Relaxed structures from a DFT study of Ruddlesden-Popper Sr4Ti3O10; (001) film at 0% biaxial strain

They can include metastable forms, forms that only their symmetry keeps from distorting, and reference structures, such as a clean host or a free molecule. Many lattices were held, and may come from another functional. Learned potentials proposed many of the starting structures, and made any amorphous part.

A crystal, started in the Ruddlesden–Popper n = 3 structure (Sr4Ti3O10), relaxed in PBEsol while clamped as a (001) film:
{"group": "Cmce", "cell": {"a": 28.018, "b": 5.496, "c": 5.496}, "sites": [["O", "8d", 0.0695, 0, 0], ["O", "8d", 0.2097, 0, 0], ["O", "8f", 0, 0.2304, 0.7304], ["O", "16g", 0.1391, 0.2468, 0.2532], ["Sr", "8d", 0.0688, 0, 0.5], ["Sr", "8d", 0.2024, 0, 0.5], ["Ti", "4a", 0, 0, 0], ["Ti", "8d", 0.1404, 0, 0]]}

A crystal, started in the Ruddlesden–Popper n = 3 structure (Sr4Ti3O10), relaxed in r2SCAN+rVV10 while clamped as a (001) film:
{"group": "Cmce", "cell": {"a": 28.077, "b": 5.506, "c": 5.506}, "sites": [["O", "8d", 0.0695, 0, 0], ["O", "8d", 0.2094, 0, 0], ["O", "8f", 0, 0.2446, 0.7446], ["O", "16g", 0.1389, 0.2493, 0.2507], ["Sr", "8d", 0.0685, 0, 0.5], ["Sr", "8d", 0.2025, 0, 0.5], ["Ti", "4a", 0, 0, 0], ["Ti", "8d", 0.1401, 0, 0]]}

A crystal, started in the Ruddlesden–Popper n = 3 structure (Sr4Ti3O10), relaxed in LDA while clamped as a (001) film:
{"group": "Cmce", "cell": {"a": 27.772, "b": 5.443, "c": 5.443}, "sites": [["O", "8d", 0.0696, 0, 0], ["O", "8d", 0.2099, 0, 0], ["O", "8f", 0, 0.2259, 0.7259], ["O", "16g", 0.1391, 0.2458, 0.2542], ["Sr", "8d", 0.069, 0, 0.5], ["Sr", "8d", 0.2025, 0, 0.5], ["Ti", "4a", 0, 0, 0], ["Ti", "8d", 0.1404, 0, 0]]}
